Relaxed structures: Ta2Se9

One point defect at a time was put into Ta2Se9: Se vacancy (site 4 of 9); Se vacancy (site 7 of 9). The perfect cell has 44 atoms. Its lattice was held, and the atoms relaxed.

Ta2Se9 (P-1), relaxed in r2SCAN+D3(BJ):
{"group": "P-1", "cell": {"a": 8.209, "b": 8.326, "c": 8.438, "alpha": 98.88, "beta": 95.0, "gamma": 92.16}, "sites": [["Se", "2i", 0.0518, 0.5944, 0.7797], ["Se", "2i", 0.0763, 0.84, 0.1752], ["Se", "2i", 0.1111, 0.2866, 0.4147], ["Se", "2i", 0.1662, 0.0254, 0.8098], ["Se", "2i", 0.2303, 0.4263, 0.0881], ["Se", "2i", 0.311, 0.6826, 0.505], ["Se", "2i", 0.4025, 0.0952, 0.1925], ["Se", "2i", 0.465, 0.3035, 0.6452], ["Se", "2i", 0.4741, 0.6883, 0.9165], ["Ta", "2i", 0.0841, 0.1373, 0.1021], ["Ta", "2i", 0.4106, 0.4024, 0.363]]}

Ta2Se9 (P-1), relaxed in rVV10:
{"group": "P-1", "cell": {"a": 8.26, "b": 8.373, "c": 8.471, "alpha": 98.19, "beta": 94.22, "gamma": 92.07}, "sites": [["Se", "2i", 0.0568, 0.5936, 0.7801], ["Se", "2i", 0.0743, 0.8351, 0.1761], ["Se", "2i", 0.1099, 0.2843, 0.4183], ["Se", "2i", 0.171, 0.0249, 0.8075], ["Se", "2i", 0.235, 0.4277, 0.0837], ["Se", "2i", 0.3092, 0.6851, 0.5036], ["Se", "2i", 0.4023, 0.0897, 0.1974], ["Se", "2i", 0.461, 0.3036, 0.651], ["Se", "2i", 0.4663, 0.6906, 0.917], ["Ta", "2i", 0.0846, 0.1377, 0.1029], ["Ta", "2i", 0.4111, 0.4012, 0.3628]]}

Ta2Se9 (P-1), relaxed in r2SCAN+D3(BJ)-ATM:
{"group": "P-1", "cell": {"a": 8.242, "b": 8.37, "c": 8.484, "alpha": 99.12, "beta": 95.17, "gamma": 92.38}, "sites": [["Se", "2i", 0.0509, 0.5956, 0.7798], ["Se", "2i", 0.0768, 0.8415, 0.1743], ["Se", "2i", 0.1117, 0.287, 0.4135], ["Se", "2i", 0.1648, 0.0256, 0.8108], ["Se", "2i", 0.23, 0.4261, 0.089], ["Se", "2i", 0.3119, 0.6812, 0.5057], ["Se", "2i", 0.4018, 0.097, 0.1913], ["Se", "2i", 0.4651, 0.3039, 0.6432], ["Se", "2i", 0.4756, 0.6868, 0.916], ["Ta", "2i", 0.084, 0.1375, 0.1019], ["Ta", "2i", 0.4105, 0.4027, 0.3628]]}

A neutral Se vacancy (site 4 of 9) in Ta2Se9 (P-1), 44-atom cell, relaxed in r2SCAN+D3(BJ) (doubtful: the cell, or its vacuum, may be too small for this result):
43
Lattice="1.3437 -6.7815 -8.4285 -7.3446 1.3656 -8.409 7.7229 8.4737 0.3303" pbc="T T T"
Ta -5.483 -4.422 -15.967
Se 0.221 2.479 -14.976
Ta -3.165 -2.59 -13.712
Se -2.346 -0.105 -13.645
Se 2.129 4.759 -13.02
Se -0.909 -3.402 -12.711
Se -4.259 -0.582 -12.381
Se 0.379 -0.161 -11.875
Se -2.851 -3.872 -11.442
Ta -1.985 -1.372 -11.341
Se 1.907 -1.187 -10.364
Se -2.208 0.947 -10.002
Se 1.189 6.841 -10.05
Se 0.765 -5.177 -9.857
Se 5.957 1.157 -9.708
Se 1.235 2.684 -9.565
Ta 0.222 0.481 -9.343
Se -0.685 -2.033 -9.105
Se -1.228 6.39 -8.972
Se 5.006 -0.866 -8.894
Se -2.979 -1.446 -8.832
Se 4.613 4.562 -7.731
Se 2.951 -3.34 -7.6
Se -3.333 3.962 -7.641
Se 2.282 5.009 -7.41
Se 1.476 -0.121 -7.128
Ta 1.54 2.518 -6.982
Se -0.575 0.966 -6.775
Se -4.255 1.929 -6.801
Se 0.954 8.236 -6.693
Se 0.461 -3.825 -6.493
Se 3.836 2.011 -6.289
Se -0.225 4.419 -6.206
Ta 3.633 4.473 -5.211
Se 4.561 6.96 -5.107
Se 1.212 3.412 -4.583
Se 5.907 3.675 -4.152
Se 2.615 6.547 -3.846
Se -0.443 -1.698 -3.525
Se 3.981 3.221 -2.886
Ta 4.84 5.686 -2.817
Se 1.496 0.562 -1.561
Ta 7.183 7.48 -0.576

A neutral Se vacancy (site 4 of 9) in Ta2Se9 (P-1), 44-atom cell, relaxed in rVV10 (doubtful: the cell, or its vacuum, may be too small for this result):
43
Lattice="1.2894 -6.8729 -8.5289 -7.4461 1.3131 -8.5156 7.776 8.5255 0.4427" pbc="T T T"
Ta -5.63 -4.551 -16.152
Se 0.067 2.403 -15.057
Ta -3.282 -2.699 -13.864
Se -2.419 -0.185 -13.83
Se 2.03 4.692 -13.049
Se -1.002 -3.52 -12.834
Se -4.382 -0.643 -12.515
Se 0.311 -0.198 -12.004
Se -3.003 -3.959 -11.527
Ta -2.066 -1.426 -11.449
Se 1.88 -1.258 -10.435
Se -2.3 0.961 -10.125
Se 1.167 6.781 -10.05
Se 0.724 -5.238 -9.978
Se 5.933 1.159 -9.768
Se 1.277 2.653 -9.644
Ta 0.161 0.469 -9.416
Se -0.714 -2.104 -9.215
Se -1.342 6.342 -8.958
Se -3.071 -1.49 -8.923
Se 4.898 -0.895 -8.92
Se 2.96 -3.391 -7.705
Se -3.333 3.899 -7.702
Se 4.629 4.499 -7.725
Se 2.24 4.996 -7.427
Se 1.415 -0.209 -7.163
Ta 1.503 2.458 -7.001
Se -0.679 0.935 -6.822
Se -4.34 1.832 -6.823
Se 0.891 8.198 -6.665
Se 0.369 -3.874 -6.582
Se 3.822 1.92 -6.253
Se -0.306 4.412 -6.256
Ta 3.606 4.441 -5.2
Se 4.616 6.952 -5.112
Se 1.165 3.378 -4.558
Se 5.917 3.644 -4.108
Se 2.602 6.579 -3.815
Se -0.454 -1.732 -3.585
Se 3.933 3.211 -2.796
Ta 4.846 5.703 -2.754
Se 1.547 0.536 -1.569
Ta 7.224 7.509 -0.484

A neutral Se vacancy (site 4 of 9) in Ta2Se9 (P-1), 44-atom cell, relaxed in r2SCAN+D3(BJ)-ATM (doubtful: the cell, or its vacuum, may be too small for this result):
43
Lattice="1.3785 -6.7986 -8.45 -7.3616 1.4073 -8.4336 7.738 8.5018 0.2963" pbc="T T T"
Ta -5.465 -4.394 -16.015
Se 0.261 2.526 -15.056
Ta -3.146 -2.561 -13.754
Se -2.332 -0.074 -13.676
Se 2.161 4.814 -13.1
Se -0.887 -3.375 -12.754
Se -4.245 -0.561 -12.413
Se 0.398 -0.142 -11.912
Se -2.828 -3.852 -11.487
Ta -1.968 -1.352 -11.375
Se 1.931 -1.165 -10.404
Se 1.193 6.913 -10.114
Se -2.195 0.96 -10.03
Se 0.792 -5.193 -9.879
Se 6.005 1.161 -9.759
Se 1.23 2.708 -9.599
Ta 0.237 0.493 -9.379
Se -0.67 -2.023 -9.138
Se 5.058 -0.867 -8.951
Se -1.225 6.454 -9.036
Se -2.964 -1.438 -8.859
Se 4.626 4.6 -7.785
Se -3.35 4.022 -7.665
Se 2.978 -3.347 -7.614
Se 2.294 5.044 -7.453
Se 1.497 -0.096 -7.165
Ta 1.552 2.549 -7.024
Se -0.556 0.987 -6.807
Se -4.268 1.983 -6.833
Se 0.963 8.307 -6.755
Se 0.493 -3.84 -6.513
Se 3.853 2.046 -6.34
Se -0.215 4.448 -6.243
Ta 3.651 4.505 -5.256
Se 4.573 6.994 -5.145
Se 1.227 3.445 -4.623
Se 5.927 3.707 -4.2
Se 2.628 6.573 -3.886
Se -0.44 -1.698 -3.529
Se 4.002 3.246 -2.933
Ta 4.857 5.713 -2.856
Se 1.492 0.569 -1.565
Ta 7.201 7.507 -0.612

A neutral Se vacancy (site 7 of 9) in Ta2Se9 (P-1), 44-atom cell, relaxed in r2SCAN+D3(BJ):
43
Lattice="1.3437 -6.7815 -8.4285 -7.3446 1.3656 -8.409 7.7229 8.4737 0.3303" pbc="T T T"
Ta -5.387 -4.314 -16
Se 0.374 2.499 -14.954
Se -2.166 -0.124 -13.717
Ta -3.213 -2.545 -13.647
Se 2.203 4.797 -12.999
Se -0.95 -3.377 -12.644
Se -4.195 -0.387 -12.564
Se 0.452 -0.235 -11.724
Se -2.874 -3.8 -11.368
Ta -2.008 -1.306 -11.376
Se 1.663 -1.471 -10.098
Se 1.233 6.921 -10.068
Se -2.225 0.998 -9.957
Se 0.746 -5.108 -9.831
Se 2.365 2.095 -9.782
Se 5.985 1.168 -9.72
Se 0.298 3.154 -9.684
Se -0.771 -1.881 -9.072
Se -3.258 -0.97 -9.087
Ta 0.314 0.567 -9.128
Se 5.055 -0.859 -8.882
Se -1.18 6.436 -8.939
Se 3.588 -3.536 -7.832
Ta 1.37 2.572 -7.365
Se 4.887 4.132 -7.428
Se 2.488 5.007 -7.438
Se -4.036 2.6 -7.207
Se 1.4 -0.029 -6.822
Se 1.157 8.369 -6.757
Se -0.666 1.023 -6.711
Se 3.921 2.128 -6.565
Se 0.438 -3.853 -6.426
Se -0.035 4.56 -6.354
Ta 3.69 4.432 -5.104
Se 4.547 6.928 -5.11
Se 1.239 3.332 -4.759
Se 5.95 3.61 -4.1
Se 2.617 6.507 -3.868
Se -0.445 -1.669 -3.538
Se 4.016 3.194 -2.79
Ta 4.868 5.668 -2.805
Se 1.46 0.626 -1.649
Ta 7.222 7.542 -0.581

A neutral Se vacancy (site 7 of 9) in Ta2Se9 (P-1), 44-atom cell, relaxed in rVV10:
43
Lattice="1.2894 -6.8729 -8.5289 -7.4461 1.3131 -8.5156 7.776 8.5255 0.4427" pbc="T T T"
Ta -5.513 -4.425 -16.21
Se 0.309 2.375 -15.03
Se -2.234 -0.214 -13.892
Ta -3.355 -2.649 -13.809
Se 2.117 4.7 -13.035
Se -1.057 -3.518 -12.798
Se -4.316 -0.438 -12.696
Se 0.374 -0.288 -11.846
Se -3.032 -3.897 -11.461
Ta -2.105 -1.389 -11.493
Se 1.658 -1.545 -10.186
Se -2.307 0.972 -10.064
Se 1.236 6.863 -10.091
Se 0.686 -5.179 -9.962
Se 5.989 1.158 -9.77
Se 2.348 2.037 -9.834
Se 0.244 3.143 -9.722
Se -3.395 -1.056 -9.177
Ta 0.25 0.496 -9.195
Se -0.872 -1.988 -9.136
Se 4.982 -0.899 -8.898
Se -1.264 6.383 -8.92
Se 3.347 -3.438 -7.887
Se 2.495 4.988 -7.458
Ta 1.327 2.526 -7.374
Se -4.031 2.794 -7.397
Se 4.936 4.068 -7.403
Se 1.339 -0.137 -6.856
Se 1.218 8.362 -6.762
Se -0.761 0.971 -6.737
Se 0.318 -3.944 -6.513
Se 3.888 2.024 -6.516
Se -0.122 4.538 -6.357
Ta 3.678 4.396 -5.068
Se 4.586 6.918 -5.106
Se 1.198 3.281 -4.719
Se 5.961 3.549 -4.036
Se 2.603 6.528 -3.82
Se -0.446 -1.712 -3.615
Se 3.969 3.179 -2.681
Ta 4.887 5.674 -2.735
Se 1.512 0.637 -1.694
Ta 7.3 7.568 -0.499

A neutral Se vacancy (site 7 of 9) in Ta2Se9 (P-1), 44-atom cell, relaxed in r2SCAN+D3(BJ)-ATM:
43
Lattice="1.3785 -6.7986 -8.45 -7.3616 1.4073 -8.4336 7.738 8.5018 0.2963" pbc="T T T"
Ta -5.373 -4.284 -16.046
Se 0.416 2.544 -15.032
Se -2.151 -0.097 -13.756
Ta -3.202 -2.518 -13.69
Se 2.229 4.854 -13.076
Se -0.936 -3.356 -12.688
Se -4.18 -0.358 -12.605
Se 0.469 -0.215 -11.766
Se -2.859 -3.778 -11.412
Ta -1.992 -1.284 -11.415
Se 1.684 -1.45 -10.142
Se 1.239 6.991 -10.128
Se -2.211 1.015 -9.984
Se 0.77 -5.125 -9.852
Se 6.034 1.169 -9.765
Se 2.379 2.122 -9.826
Se 0.31 3.177 -9.727
Ta 0.334 0.588 -9.168
Se -0.743 -1.865 -9.116
Se -3.24 -0.958 -9.122
Se -1.168 6.499 -9.002
Se 5.109 -0.862 -8.934
Se 3.592 -3.529 -7.847
Se 4.902 4.173 -7.473
Se 2.496 5.042 -7.475
Ta 1.387 2.6 -7.408
Se -4.051 2.678 -7.249
Se 1.427 -0.003 -6.862
Se 1.17 8.443 -6.818
Se -0.642 1.044 -6.748
Se 3.942 2.164 -6.617
Se 0.456 -3.875 -6.442
Se -0.021 4.587 -6.396
Ta 3.706 4.462 -5.145
Se 4.562 6.957 -5.141
Se 1.253 3.363 -4.8
Se 5.967 3.634 -4.138
Se 2.632 6.533 -3.901
Se -0.442 -1.673 -3.54
Se 4.031 3.217 -2.833
Ta 4.885 5.691 -2.838
Se 1.455 0.637 -1.651
Ta 7.242 7.569 -0.615
